Relaxed structures from a DFT study of a Si dangling bond (backed by two Si and one O) near the interface of Al2O3 on Si(001)

They can include metastable forms and reference structures, such as a clean host or a free molecule. Learned potentials proposed many of the starting structures, and made any amorphous part.

A reaction's end (Al54H5O94Si104, net moment 1 μB), relaxed in r2SCAN:
257
Lattice="10.8885 0 0 0 10.8885 0 0.0498 0.3116 31.9149" pbc="T T T"
O 1.468 4.266 0.005
O 4.048 7.106 0.096
Si 0.247 5.307 0.513
Si 5.116 5.933 0.526
Si 6.011 10.441 0.491
Si 8.375 2.584 0.55
Si 7.744 8.778 0.631
Si 10.7 0.438 0.685
Si 2.574 3.209 0.677
Si 3.053 8.268 0.699
Si 6.869 1.35 1.839
Si 1.389 6.979 1.79
Si 6.815 6.988 1.829
Si 1.442 1.566 1.939
Si 9.578 4.176 1.863
Si 9.496 9.705 1.886
Si 4.11 4.358 1.975
Si 4.316 9.694 1.99
Si 5.522 2.859 3.144
Si 8.219 5.607 3.149
Si 2.852 0.177 3.221
Si 0.045 8.328 3.165
Si 8.212 0.153 3.344
Si 0.021 2.871 3.31
Si 2.714 5.682 3.297
Si 5.552 8.287 3.361
Si 6.866 4.239 4.532
Si 1.426 9.696 4.537
Si 4.164 1.56 4.59
Si 1.392 4.271 4.63
Si 9.568 6.976 4.553
Si 9.575 1.521 4.671
Si 4.112 6.982 4.658
Si 6.886 9.662 4.699
Si 5.5 5.587 5.932
Si 0.081 0.148 5.951
Si 5.5 0.184 5.98
Si 2.781 2.903 5.954
Si 8.206 2.915 5.967
Si 0.033 5.636 5.962
Si 8.256 8.306 6.002
Si 2.76 8.363 5.967
Si 1.42 1.529 7.314
Si 6.863 1.547 7.342
Si 4.146 4.256 7.311
Si 9.57 4.271 7.329
Si 6.852 6.948 7.32
Si 1.41 6.994 7.327
Si 4.121 9.712 7.332
Si 9.618 9.693 7.33
Si 2.766 0.178 8.689
Si 8.249 0.174 8.68
Si 0.043 2.887 8.675
Si 5.499 2.92 8.684
Si 2.79 5.62 8.665
Si 8.216 5.618 8.694
Si 5.495 8.335 8.672
Si 0.07 8.354 8.699
Si 4.133 1.552 10.011
Si 1.415 4.258 10.014
Si 9.571 7.01 10.028
Si 6.877 9.698 10.027
Si 9.581 1.535 10.082
Si 6.874 4.258 10.062
Si 4.149 6.968 10.05
Si 1.407 9.719 10.073
Si 5.533 0.226 11.339
Si 0.04 5.634 11.34
Si 2.764 2.884 11.371
Si 8.199 2.888 11.449
Si 5.555 5.642 11.425
Si 2.774 8.336 11.388
Si 8.227 8.351 11.423
Si 0.044 0.176 11.469
Si 4.195 9.734 12.636
Si 4.179 4.213 12.678
Si 9.578 4.314 12.73
Si 1.365 6.981 12.718
Si 6.826 1.524 12.835
Si 1.434 1.55 12.8
Si 6.923 6.994 12.839
Si 9.53 9.716 12.842
Si 2.826 5.607 13.916
Si 2.861 11.006 14.046
Si 0.024 2.969 14.085
Si 10.876 8.29 14.146
Si 5.56 8.493 14.051
Si 5.446 2.898 14.185
Si 8.278 5.586 14.227
Si 8.161 0.192 14.263
Si 4.157 7.054 15.159
Si 1.447 9.675 15.348
Si 1.588 4.284 15.405
Si 9.527 1.681 15.515
Si 4.088 1.477 15.559
Si 6.842 4.215 15.564
Si 9.595 6.96 15.673
Si 6.782 9.72 15.705
Si 0.387 0.504 16.463
H 2.736 4.275 16.465
Si 2.105 2.149 16.576
Si 5.641 5.965 16.558
Si 2.704 8.161 16.601
Si 0.542 5.861 16.732
Si 7.958 8.108 17.007
Si 5.598 0.454 17.095
Si 7.989 2.73 17.053
O 6.807 6.931 17.248
O 1.569 7.086 17.154
O 6.976 1.402 17.521
O 4.517 5.486 17.626
O 3.628 8.73 17.789
H 10.883 0.18 17.861
O 2.151 2.375 18.22
O 0.469 5.071 18.172
H 4.807 5.003 18.447
O 8.507 8.742 18.382
O 8.372 3.319 18.49
O 5.198 0.397 18.743
Al 0.99 3.642 19.245
Al 1.605 0.866 19.274
O 1.501 10.044 19.28
Al 7.025 0.877 19.415
Al 3.758 8.226 19.434
O 8.784 0.587 19.608
O 0.327 2.043 19.693
O 2.421 4.639 19.713
Al 1.142 6.058 19.739
O 5.457 7.585 19.66
O 5.319 4.731 19.854
O 7.923 5.554 19.885
Al 8.654 9.593 19.928
O 2.259 7.468 19.994
Al 6.278 6.125 20.12
O 10.698 7.235 20.088
Al 7.745 3.723 20.167
O 6.607 2.312 20.307
Al 0.873 8.789 20.35
O 6.927 10.143 20.314
Al 4.407 0.22 20.417
O 2.867 1.074 20.521
O 0.113 4.732 20.507
Al 9.844 1.535 20.651
Al 3.841 4.428 20.668
Al 9.176 6.545 20.72
O 4.275 9.404 20.669
O 10.177 9.632 20.809
Al 6.008 8.742 20.958
O 8.111 8.051 21.08
O 9.114 3.071 21.214
O 4.122 3.019 21.678
O 5.265 0.714 21.896
O 6.145 6.548 21.852
Al 2.714 1.97 22.046
O 10.629 0.9 22.076
Al 5.863 2.485 22.071
O 6.952 4.025 22.068
O 3.426 5.514 22.072
O 1.389 9.213 22.122
Al 10.514 4.354 22.158
O 1.474 3.242 22.265
O 9.107 5.629 22.271
Al 10.636 10.002 22.526
O 6.213 9.117 22.726
Al 4.693 6.454 22.816
O 7.389 1.643 22.915
Al 8.216 8.401 22.871
Al 6.684 10.912 22.895
Al 8.347 3.094 23.002
Al 2.181 4.672 23.019
Al 7.252 5.539 23.119
O 0.729 5.617 23.059
O 10.008 8.289 23.187
O 8.354 10.176 23.244
O 3.997 7.949 23.287
O 2.121 0.994 23.369
Al 2.443 8.755 23.413
O 10.089 3.12 23.51
Al 0.346 1.7 23.629
O 5.321 2.709 23.98
Al 10.908 6.981 23.963
O 7.67 7.127 23.97
O 5.5 5.543 24.051
O 7.962 4.315 24.337
Al 4.995 9.181 24.271
O 10.715 10.81 24.272
O 2.986 4.056 24.431
O 5.772 10.816 24.502
O 1.476 7.842 24.591
O 3.234 9.815 24.646
Al 4.75 4.166 24.727
Al 9.097 10.457 24.846
Al 2.199 0.441 25.11
Al 5.107 1.405 25.102
O 1.033 2.003 25.395
O 10.259 6.145 25.371
Al 8.877 5.049 25.607
O 5.708 8.283 25.649
O 3.478 1.57 25.729
Al 7.393 7.658 25.65
O 8.545 9.025 25.718
Al 2.309 3.144 25.892
O 8.553 0.595 26.191
Al 1.981 8.398 26.234
O 1.469 10.187 26.431
O 4.477 4.314 26.502
O 1.852 4.913 26.528
O 7.722 6.083 26.454
O 5.888 2.004 26.582
O 9.879 4.213 26.826
O 3.465 7.422 26.767
Al 0.286 5.718 26.926
Al 3.387 5.684 27.08
Al 7.365 1.357 27.195
O 0.79 7.494 27.207
Al 5.186 8.098 27.423
Al 8.227 9.732 27.381
Al 4.722 2.842 27.688
O 7.242 8.273 27.698
Al 0.417 10.855 27.721
O 2.717 2.889 27.766
Al 9.681 2.965 28.005
O 9.948 9.71 27.955
O 7.97 2.637 28.188
Al 7.612 6.573 28.179
O 7.057 10.872 28.229
O 10.614 1.501 28.343
O 5.645 6.521 28.257
O 4.679 9.415 28.38
O 9.432 6.872 28.54
Al 10.636 8.118 28.503
O 0.525 5.206 28.692
O 4.422 1.335 28.777
Al 1.908 4.178 28.941
O 3.313 5.267 28.866
O 1.791 10.922 28.925
Al 2.694 1.524 28.964
O 5.597 3.758 28.965
Al 5.451 10.74 29.125
O 7.957 5.208 29.298
Al 5.003 5.385 29.424
Al 7.28 3.623 29.536
Al 9.811 5.394 29.623
O 9.912 3.502 29.691
O 1.642 2.662 29.929
O 0.563 8.56 29.905
Al 10.84 2.052 30.191
Al 1.397 9.93 30.375
O 5.709 10.923 30.838
O 0.385 0.409 31.034
O 5.539 5.558 31.034
O 7.539 3.153 31.157
O 10.292 6.018 31.162
H 8.216 8.72 31.159
H 3.454 2.909 31.516
O 2.644 9.627 31.478
O 9.79 1.981 31.884

A reaction's end (Al54H5O94Si104, net moment 1 μB), relaxed in r2SCAN:
257
Lattice="10.8885 0 0 0 10.8885 0 0.0498 0.3116 31.9149" pbc="T T T"
O 1.452 4.241 0.028
O 4.033 7.087 0.103
Si 8.367 2.576 0.548
Si 0.238 5.292 0.524
Si 5.106 5.916 0.531
Si 6.003 10.427 0.491
Si 7.733 8.758 0.635
Si 10.694 0.435 0.68
Si 2.561 3.185 0.694
Si 3.042 8.249 0.711
Si 6.864 1.333 1.839
Si 1.382 6.958 1.805
Si 6.803 6.969 1.839
Si 9.565 4.161 1.872
Si 9.491 9.69 1.879
Si 1.429 1.545 1.955
Si 4.104 4.337 1.98
Si 4.31 9.674 1.997
Si 2.839 0.149 3.231
Si 5.512 2.833 3.15
Si 8.204 5.584 3.161
Si 0.032 8.308 3.171
Si 8.204 0.13 3.345
Si 0.005 2.85 3.321
Si 2.706 5.655 3.31
Si 5.54 8.263 3.372
Si 6.855 4.21 4.543
Si 1.415 9.667 4.549
Si 4.153 1.531 4.597
Si 1.381 4.242 4.642
Si 9.556 6.951 4.561
Si 9.564 1.494 4.681
Si 4.104 6.952 4.674
Si 6.879 9.636 4.706
Si 0.069 0.118 5.964
Si 5.487 0.152 5.989
Si 2.768 2.867 5.965
Si 8.191 2.882 5.98
Si 0.018 5.606 5.972
Si 5.491 5.552 5.95
Si 2.745 8.33 5.982
Si 8.244 8.277 6.013
Si 1.411 1.491 7.332
Si 4.132 4.215 7.324
Si 9.558 4.238 7.341
Si 6.847 6.914 7.337
Si 1.396 6.957 7.341
Si 4.111 9.677 7.344
Si 9.607 9.659 7.343
Si 6.847 1.511 7.354
Si 2.753 0.132 8.711
Si 8.232 0.135 8.69
Si 0.032 2.853 8.686
Si 5.475 2.871 8.702
Si 2.777 5.58 8.678
Si 8.207 5.58 8.716
Si 0.053 8.314 8.715
Si 5.483 8.297 8.686
Si 4.12 1.495 10.044
Si 1.405 4.218 10.03
Si 6.865 9.656 10.042
Si 9.567 1.498 10.085
Si 6.844 4.219 10.069
Si 4.136 6.925 10.063
Si 9.566 6.969 10.059
Si 1.396 9.663 10.095
Si 5.517 0.157 11.377
Si 2.746 2.838 11.391
Si 8.17 2.847 11.44
Si 0.048 5.598 11.373
Si 5.532 5.6 11.447
Si 2.765 8.275 11.418
Si 8.202 8.303 11.446
Si 0.024 0.128 11.469
Si 4.164 4.164 12.704
Si 9.534 4.28 12.707
Si 4.187 9.648 12.687
Si 1.404 1.499 12.804
Si 6.819 1.48 12.842
Si 1.391 6.916 12.785
Si 9.515 9.671 12.848
Si 6.896 6.947 12.871
Si 10.835 2.922 14.044
Si 2.829 5.503 14.026
Si 5.521 8.386 14.145
Si 2.857 10.966 14.052
Si 5.441 2.853 14.191
Si 8.265 5.552 14.241
Si 10.88 8.263 14.152
Si 8.137 11.024 14.267
Si 4.147 6.926 15.33
Si 1.419 4.183 15.354
Si 1.434 9.652 15.36
Si 9.489 1.639 15.507
Si 4.072 1.451 15.552
Si 6.827 4.182 15.569
Si 9.596 6.949 15.673
Si 6.752 9.699 15.729
Si 0.428 0.566 16.41
Si 2.103 2.251 16.523
Si 2.656 8.126 16.636
Si 0.5 5.805 16.748
Si 5.742 5.904 16.703
Si 7.971 2.705 17.048
Si 8.008 8.151 17.021
Si 5.585 0.468 17.108
O 1.553 7.008 17.198
O 6.904 6.938 17.29
O 7.009 1.344 17.523
H 0.126 0.297 17.846
O 4.775 3.14 17.761
O 3.573 8.735 17.807
H 3.907 2.912 18.131
O 2.168 2.348 18.203
O 0.397 5.033 18.193
H 5.128 3.795 18.404
O 8.545 8.792 18.4
O 8.341 3.334 18.472
O 5.208 0.362 18.753
Al 1.011 3.643 19.245
Al 1.608 0.86 19.276
O 1.51 10.038 19.293
Al 7.022 0.9 19.413
Al 3.743 8.279 19.458
O 8.786 0.623 19.623
O 2.463 4.66 19.597
O 5.464 7.665 19.587
O 0.342 2.056 19.687
Al 1.149 6.068 19.722
O 5.31 4.807 19.751
O 7.922 5.606 19.857
Al 8.659 9.65 19.945
Al 6.266 6.185 20.012
O 2.26 7.475 20.009
Al 7.729 3.768 20.145
O 10.693 7.233 20.079
O 6.599 2.345 20.292
Al 4.427 0.216 20.419
Al 0.868 8.792 20.363
O 6.926 10.186 20.356
O 2.893 1.084 20.499
Al 9.847 1.587 20.647
Al 3.858 4.487 20.602
O 0.234 4.716 20.56
Al 9.137 6.627 20.701
O 4.28 9.409 20.72
O 10.184 9.646 20.819
Al 6.031 8.732 20.977
O 8.098 8.107 21.086
O 9.109 3.129 21.184
O 4.141 3.075 21.616
O 6.108 6.624 21.77
O 5.239 0.76 21.906
Al 2.804 1.952 22.047
Al 5.863 2.526 22.046
O 6.945 4.075 22.037
O 3.397 5.538 22.022
O 10.639 0.94 22.06
O 1.393 9.223 22.121
Al 10.464 4.437 22.157
O 9.092 5.69 22.234
O 1.516 3.168 22.353
Al 10.657 10.043 22.53
O 6.23 9.148 22.742
Al 4.669 6.487 22.759
O 7.381 1.684 22.888
Al 8.222 8.455 22.887
Al 6.684 10.946 22.888
Al 8.339 3.131 22.983
Al 2.177 4.675 22.998
O 0.722 5.627 23.067
Al 7.239 5.586 23.089
O 10.01 8.316 23.189
O 8.369 10.23 23.247
O 2.185 0.946 23.338
O 4 7.978 23.276
Al 2.446 8.783 23.416
Al 0.429 1.809 23.539
O 10.081 3.177 23.47
O 5.309 2.747 23.957
O 5.501 5.579 23.983
Al 10.916 7.01 23.964
O 7.663 7.159 23.953
O 7.957 4.358 24.309
Al 5.001 9.201 24.277
O 10.761 10.833 24.257
O 3.006 4.128 24.425
O 5.761 10.848 24.491
O 1.483 7.858 24.585
Al 4.767 4.215 24.708
O 3.228 9.798 24.7
Al 9.141 10.496 24.84
Al 2.178 0.463 25.092
Al 5.099 1.441 25.083
O 1.056 2.066 25.316
O 10.257 6.171 25.366
Al 8.878 5.069 25.595
Al 7.407 7.686 25.644
O 5.721 8.305 25.647
O 3.473 1.596 25.708
O 8.559 9.057 25.7
Al 2.329 3.178 25.865
O 8.571 0.624 26.186
Al 2.008 8.443 26.216
O 7.724 6.103 26.442
O 1.462 10.228 26.435
O 4.497 4.351 26.485
O 1.857 4.932 26.533
O 5.895 2.034 26.559
O 9.879 4.229 26.813
O 3.481 7.446 26.761
Al 0.289 5.748 26.92
Al 3.395 5.711 27.067
Al 7.369 1.381 27.179
O 0.809 7.525 27.191
Al 5.197 8.118 27.418
Al 8.237 9.759 27.366
O 2.737 2.908 27.744
Al 4.734 2.869 27.674
O 7.262 8.293 27.683
Al 0.423 10.868 27.738
Al 9.686 2.983 27.997
O 9.95 9.728 27.953
O 7.974 2.655 28.181
Al 7.623 6.591 28.171
O 7.06 10.894 28.213
O 10.627 1.523 28.335
O 5.663 6.548 28.262
O 4.689 9.433 28.377
O 9.449 6.884 28.523
Al 10.648 8.137 28.488
O 0.529 5.226 28.683
O 4.438 1.358 28.766
Al 1.917 4.197 28.904
O 3.323 5.288 28.851
O 1.808 10.941 28.932
Al 2.709 1.545 28.95
O 5.608 3.782 28.952
Al 5.461 10.759 29.118
O 7.967 5.228 29.294
Al 5.011 5.405 29.417
Al 7.288 3.641 29.532
Al 9.821 5.41 29.62
O 9.917 3.518 29.686
O 1.653 2.688 29.905
O 0.568 8.583 29.892
Al 10.854 2.073 30.186
Al 1.409 9.943 30.377
O 5.708 10.921 30.836
O 0.397 0.426 31.03
O 5.535 5.553 31.034
O 7.538 3.159 31.152
O 10.299 6.019 31.166
H 8.2 8.691 31.164
H 3.432 2.874 31.532
O 2.633 9.615 31.496
O 9.786 1.982 31.88

A reaction's end (Al54H5O94Si104, net moment 1 μB), relaxed in r2SCAN:
257
Lattice="10.8885 0 0 0 10.8885 0 0.0498 0.3116 31.9149" pbc="T T T"
O 1.438 4.237 0.038
O 4.017 7.087 0.113
Si 0.226 5.293 0.532
Si 5.093 5.918 0.538
Si 5.989 10.428 0.497
Si 8.359 2.577 0.553
Si 7.718 8.759 0.649
Si 10.684 0.436 0.688
Si 2.548 3.185 0.71
Si 3.029 8.25 0.724
Si 6.849 1.337 1.844
Si 1.365 6.961 1.816
Si 9.547 4.166 1.88
Si 6.785 6.972 1.853
Si 9.476 9.695 1.89
Si 1.413 1.548 1.97
Si 4.089 4.341 1.992
Si 4.295 9.68 2.007
Si 2.822 0.152 3.246
Si 5.495 2.836 3.162
Si 8.184 5.587 3.175
Si 0.013 8.311 3.184
Si 10.874 2.856 3.332
Si 2.688 5.659 3.321
Si 8.186 0.136 3.355
Si 5.521 8.269 3.384
Si 4.134 1.537 4.612
Si 6.832 4.214 4.559
Si 9.535 6.957 4.577
Si 1.394 9.673 4.565
Si 9.542 1.501 4.693
Si 1.36 4.248 4.655
Si 4.082 6.961 4.686
Si 6.859 9.644 4.718
Si 0.046 0.126 5.977
Si 5.467 0.157 6.004
Si 2.745 2.875 5.979
Si 8.168 2.887 5.994
Si 5.462 5.56 5.962
Si 10.885 5.612 5.988
Si 2.723 8.336 5.997
Si 8.22 8.284 6.028
Si 1.387 1.5 7.347
Si 4.097 4.231 7.343
Si 6.817 6.921 7.347
Si 6.825 1.518 7.372
Si 9.533 4.243 7.356
Si 1.37 6.966 7.359
Si 4.087 9.683 7.359
Si 9.582 9.67 7.359
Si 2.726 0.14 8.719
Si 8.208 0.144 8.71
Si 5.45 2.886 8.704
Si 10.895 2.86 8.702
Si 2.735 5.589 8.706
Si 8.178 5.59 8.721
Si 0.029 8.325 8.727
Si 5.453 8.297 8.698
Si 4.09 1.516 10.039
Si 9.546 1.508 10.108
Si 1.354 4.231 10.066
Si 6.819 4.23 10.076
Si 4.101 6.936 10.083
Si 9.533 6.981 10.061
Si 1.368 9.677 10.108
Si 6.84 9.652 10.051
Si 5.492 0.177 11.347
Si 2.713 2.843 11.386
Si 8.141 2.862 11.445
Si 5.507 5.609 11.447
Si 10.861 5.609 11.403
Si 2.721 8.283 11.429
Si 8.184 8.306 11.446
Si 10.899 0.143 11.487
Si 4.131 4.171 12.693
Si 4.147 9.698 12.654
Si 1.385 1.527 12.823
Si 6.808 1.471 12.821
Si 9.445 4.3 12.77
Si 1.327 6.928 12.795
Si 6.867 6.959 12.869
Si 9.498 9.67 12.851
Si 10.825 2.957 14.042
Si 2.762 5.492 13.983
Si 2.827 10.988 14.049
Si 5.395 2.802 14.145
Si 5.524 8.464 14.063
Si 10.828 8.261 14.179
Si 8.129 0.153 14.252
Si 8.163 5.586 14.325
Si 4.063 7.044 15.136
Si 1.411 4.187 15.376
Si 1.402 9.673 15.354
Si 9.524 1.62 15.483
Si 4.074 1.438 15.573
Si 6.832 3.984 15.568
Si 9.548 6.943 15.732
Si 6.75 9.712 15.693
Si 0.46 0.587 16.428
Si 2.14 2.275 16.554
Si 2.641 8.175 16.603
Si 0.507 5.825 16.75
O 5.719 4.678 16.84
Si 5.289 6.366 16.923
Si 8.049 2.619 17.043
Si 7.937 8.16 17.026
Si 5.598 0.427 17.092
O 1.575 7.031 17.171
O 6.722 7.032 17.327
O 7.012 1.33 17.54
H 0.1 0.294 17.846
H 5.737 4.34 17.776
O 3.626 8.718 17.768
H 4.375 6.232 18.058
O 2.21 2.376 18.223
O 0.433 5.056 18.198
O 8.336 3.337 18.444
O 8.498 8.793 18.396
O 5.204 0.389 18.741
Al 1.073 3.641 19.227
Al 1.634 0.87 19.258
O 1.545 10.04 19.275
Al 7.042 0.887 19.415
Al 3.748 8.291 19.447
O 8.806 0.617 19.612
O 2.514 4.688 19.572
O 5.412 4.753 19.644
O 0.361 2.061 19.669
Al 1.179 6.067 19.72
O 5.462 7.641 19.669
O 7.96 5.605 19.85
Al 8.672 9.641 19.942
O 2.274 7.488 19.994
Al 7.74 3.761 20.134
Al 6.305 6.165 20.062
O 10.716 7.231 20.076
O 6.617 2.331 20.283
Al 0.891 8.798 20.349
O 6.94 10.185 20.341
Al 4.432 0.243 20.41
O 2.894 1.084 20.505
Al 3.939 4.454 20.521
Al 9.875 1.584 20.631
O 0.286 4.705 20.555
Al 9.168 6.624 20.705
O 4.286 9.437 20.691
O 10.204 9.645 20.803
Al 6.024 8.771 20.975
O 8.116 8.101 21.085
O 9.127 3.121 21.163
O 4.18 3.061 21.578
O 6.156 6.554 21.804
O 5.262 0.751 21.903
O 10.659 0.934 22.049
Al 2.828 1.957 22.043
Al 5.889 2.513 22.046
O 6.969 4.059 22.027
O 3.465 5.51 21.971
Al 10.509 4.433 22.148
O 1.414 9.222 22.11
O 9.131 5.679 22.232
O 1.544 3.17 22.336
Al 10.678 10.038 22.52
O 6.233 9.141 22.734
Al 4.697 6.464 22.765
O 7.407 1.675 22.885
Al 8.246 8.439 22.884
Al 6.702 10.94 22.897
Al 8.37 3.123 22.964
Al 2.225 4.676 22.956
O 0.771 5.632 23.047
Al 7.256 5.569 23.097
O 10.033 8.307 23.177
O 8.38 10.214 23.243
O 2.204 0.95 23.333
O 4.014 7.96 23.26
Al 2.463 8.774 23.407
Al 0.451 1.802 23.53
O 10.111 3.174 23.452
O 5.322 2.734 23.947
O 5.52 5.568 24.006
Al 0.052 6.998 23.952
O 7.685 7.148 23.952
O 10.774 10.827 24.247
O 7.981 4.341 24.3
Al 5.011 9.192 24.271
O 3.024 4.125 24.403
O 5.778 10.839 24.491
O 1.497 7.859 24.581
Al 4.779 4.2 24.709
O 3.248 9.797 24.679
Al 9.156 10.487 24.836
Al 2.196 0.46 25.086
Al 5.114 1.432 25.082
O 1.071 2.061 25.308
O 10.277 6.156 25.35
Al 8.895 5.06 25.588
Al 7.421 7.678 25.642
O 5.732 8.294 25.638
O 3.487 1.594 25.704
O 8.574 9.048 25.693
Al 2.341 3.18 25.855
O 8.578 0.614 26.18
Al 2.014 8.432 26.216
O 7.739 6.092 26.435
O 1.48 10.223 26.431
O 4.498 4.335 26.482
O 1.87 4.929 26.517
O 5.907 2.029 26.557
O 9.893 4.221 26.807
O 3.489 7.439 26.756
Al 0.302 5.737 26.913
Al 3.404 5.703 27.064
Al 7.379 1.373 27.178
O 0.815 7.516 27.186
Al 5.207 8.109 27.411
Al 8.247 9.752 27.359
O 2.738 2.901 27.743
Al 4.739 2.859 27.674
O 7.271 8.283 27.669
Al 0.435 10.861 27.737
O 9.96 9.721 27.943
Al 9.697 2.977 27.995
O 7.985 2.649 28.177
Al 7.632 6.581 28.164
O 7.07 10.886 28.21
O 10.636 1.516 28.333
O 5.67 6.538 28.255
O 4.701 9.427 28.367
O 9.455 6.877 28.519
Al 10.653 8.13 28.483
O 0.539 5.216 28.676
O 4.442 1.35 28.761
O 3.33 5.281 28.847
Al 1.925 4.189 28.91
O 1.812 10.935 28.936
Al 2.713 1.539 28.952
O 5.614 3.776 28.951
Al 5.468 10.752 29.118
O 7.973 5.221 29.29
Al 5.017 5.401 29.418
Al 7.296 3.634 29.529
Al 9.828 5.404 29.617
O 9.924 3.513 29.684
O 1.658 2.681 29.908
O 0.57 8.58 29.887
Al 10.857 2.069 30.192
Al 1.403 9.941 30.384
O 5.703 10.916 30.837
O 0.391 0.425 31.036
O 5.526 5.559 31.038
O 7.538 3.156 31.15
O 10.298 6.016 31.163
H 8.185 8.691 31.178
H 3.419 2.87 31.55
O 2.624 9.614 31.504
O 9.78 1.984 31.885
